Relaxed structures: V7Mo2

Films of V7Mo2 with (100) faces were cut to different thicknesses. Each has the bulk's composition, and bare surfaces. The in-plane lattice was held at the bulk's, and all atoms relaxed.

The (100) surface of V7Mo2 (C2/m), 4.5 Å film, relaxed in r2SCAN:
9
Lattice="9.0589 0 0 0 3.0274 0 0 0 16.0154" pbc="T T F"
Mo 2.963 0 6.678
V 6.06 0 6.734
V 8.982 0 6.75
V 1.475 1.514 8.008
V 4.515 1.514 7.978
V 7.493 1.514 8.037
V 3.026 0 9.266
V 5.948 0 9.282
Mo 9.045 0 9.337

The (100) surface of V7Mo2 (C2/m), 4.5 Å film, relaxed in PBEsol:
9
Lattice="8.982 0 0 0 3.0038 0 0 0 16.0154" pbc="T T F"
Mo 2.958 0 6.677
V 5.968 0 6.732
V 8.935 0 6.731
V 1.462 1.502 8.008
V 4.474 1.502 8.008
V 7.432 1.502 8.007
V 2.971 0 9.284
V 5.938 0 9.283
Mo 8.948 0 9.339

The (100) surface of V7Mo2 (C2/m), 9.0 Å film, relaxed in r2SCAN:
18
Lattice="9.0589 0 0 0 3.0274 0 0 0 20.4997" pbc="T T F"
Mo 2.623 0 6.534
V 0.112 0 6.557
V 6.053 0 6.719
V 4.449 1.514 7.877
V 7.499 1.514 7.997
V 1.432 1.514 8.081
V 2.999 0 9.441
V 5.961 0 9.429
Mo 8.97 0 9.563
Mo 4.513 1.514 10.936
V 1.425 1.514 11.058
V 7.523 1.514 11.071
V 2.993 0 12.418
V 5.984 0 12.503
V 9.034 0 12.622
V 7.43 1.514 13.781
V 4.312 1.514 13.943
Mo 1.801 1.514 13.965

The (100) surface of V7Mo2 (C2/m), 9.0 Å film, relaxed in PBEsol:
18
Lattice="8.982 0 0 0 3.0038 0 0 0 20.4997" pbc="T T F"
V 0.108 0 6.582
Mo 2.641 0 6.564
V 5.995 0 6.727
V 4.418 1.502 7.897
V 7.437 1.502 8.004
V 1.422 1.502 8.098
V 2.967 0 9.446
V 5.918 0 9.431
Mo 8.899 0 9.562
Mo 4.47 1.502 10.937
V 1.42 1.502 11.053
V 7.451 1.502 11.069
V 2.965 0 12.402
V 5.932 0 12.496
V 8.95 0 12.603
V 7.374 1.502 13.772
Mo 1.746 1.502 13.935
V 4.279 1.502 13.918

The (100) surface of V7Mo2 (C2/m), 13.5 Å film, relaxed in r2SCAN:
27
Lattice="9.0589 0 0 0 3.0274 0 0 0 24.9839" pbc="T T F"
V 6.152 0 6.611
V 8.867 0 6.596
Mo 2.967 0 6.698
V 4.492 1.514 7.893
V 1.467 1.514 7.995
V 7.517 1.514 7.996
V 5.983 0 9.423
V 2.996 0 9.494
Mo 9.027 0 9.535
Mo 4.479 1.514 10.943
V 1.44 1.514 11.039
V 7.514 1.514 11.03
V 5.968 0 12.411
V 2.949 0 12.492
V 8.99 0 12.573
V 4.459 1.514 13.945
Mo 1.42 1.514 14.041
V 7.444 1.514 13.954
Mo 5.931 0 15.449
V 2.903 0 15.49
V 8.975 0 15.561
V 4.432 1.514 16.989
V 7.441 1.514 16.988
V 1.407 1.514 17.091
Mo 2.932 0 18.286
V 6.09 0 18.388
V 8.806 0 18.373

The (100) surface of V7Mo2 (C2/m), 13.5 Å film, relaxed in PBEsol:
27
Lattice="8.982 0 0 0 3.0038 0 0 0 24.9839" pbc="T T F"
V 8.929 0 6.621
Mo 2.879 0 6.688
V 6.078 0 6.694
V 4.453 1.502 7.915
V 1.449 1.502 8.041
V 7.464 1.502 8.01
V 5.93 0 9.435
V 2.964 0 9.492
Mo 8.933 0 9.554
Mo 4.435 1.502 10.956
V 7.435 1.502 11.04
V 1.427 1.502 11.053
V 5.923 0 12.417
V 2.924 0 12.492
V 8.908 0 12.567
V 4.422 1.502 13.931
V 7.396 1.502 13.944
Mo 1.414 1.502 14.028
Mo 5.898 0 15.43
V 2.885 0 15.492
V 8.901 0 15.549
V 4.4 1.502 16.943
V 7.367 1.502 16.974
V 1.396 1.502 17.069
Mo 2.97 0 18.296
V 8.753 0 18.29
V 5.902 0 18.363

The (100) surface of V7Mo2 (C2/m), 17.9 Å film, relaxed in r2SCAN:
36
Lattice="9.0589 0 0 0 3.0274 0 0 0 29.4682" pbc="T T F"
V 6.118 0 6.604
V 8.852 0 6.585
Mo 2.954 0 6.691
V 4.486 1.514 7.888
V 1.461 1.514 7.975
V 7.508 1.514 7.975
V 5.987 0 9.417
V 3.003 0 9.493
Mo 9.028 0 9.515
Mo 4.494 1.514 10.944
V 1.457 1.514 11.014
V 7.534 1.514 11.007
V 5.994 0 12.391
V 2.966 0 12.477
V 9.009 0 12.539
V 7.451 1.514 13.943
Mo 1.438 1.514 14.029
V 4.484 1.514 13.972
Mo 5.936 0 15.439
V 2.889 0 15.496
V 8.982 0 15.526
V 7.424 1.514 16.929
V 4.407 1.514 16.991
V 1.38 1.514 17.078
Mo 2.88 0 18.524
V 5.917 0 18.454
V 8.899 0 18.461
V 4.371 1.514 19.975
Mo 7.405 1.514 19.954
V 1.387 1.514 20.051
V 5.913 0 21.493
V 8.924 0 21.493
V 2.888 0 21.581
Mo 4.42 1.514 22.777
V 1.256 1.514 22.864
V 7.581 1.514 22.883

The (100) surface of V7Mo2 (C2/m), 17.9 Å film, relaxed in PBEsol:
36
Lattice="8.982 0 0 0 3.0038 0 0 0 29.4682" pbc="T T F"
V 8.837 0 6.63
Mo 2.924 0 6.718
V 6.058 0 6.663
V 4.455 1.502 7.934
V 1.443 1.502 8.014
V 7.45 1.502 8.01
V 2.962 0 9.512
V 5.938 0 9.452
Mo 8.938 0 9.547
V 1.435 1.502 11.037
Mo 4.441 1.502 10.97
V 7.447 1.502 11.034
V 5.929 0 12.417
V 2.93 0 12.49
V 8.915 0 12.541
Mo 1.418 1.502 14.027
V 4.433 1.502 13.973
V 7.388 1.502 13.951
Mo 5.893 0 15.441
V 2.878 0 15.496
V 8.905 0 15.517
V 7.378 1.502 16.927
V 4.381 1.502 16.978
V 1.382 1.502 17.052
V 5.876 0 18.431
V 8.847 0 18.434
Mo 2.87 0 18.498
Mo 7.355 1.502 19.921
V 1.373 1.502 20.016
V 4.349 1.502 19.956
V 2.856 0 21.534
V 5.868 0 21.454
V 8.844 0 21.458
V 1.253 1.502 22.805
Mo 4.388 1.502 22.75
V 7.456 1.502 22.839
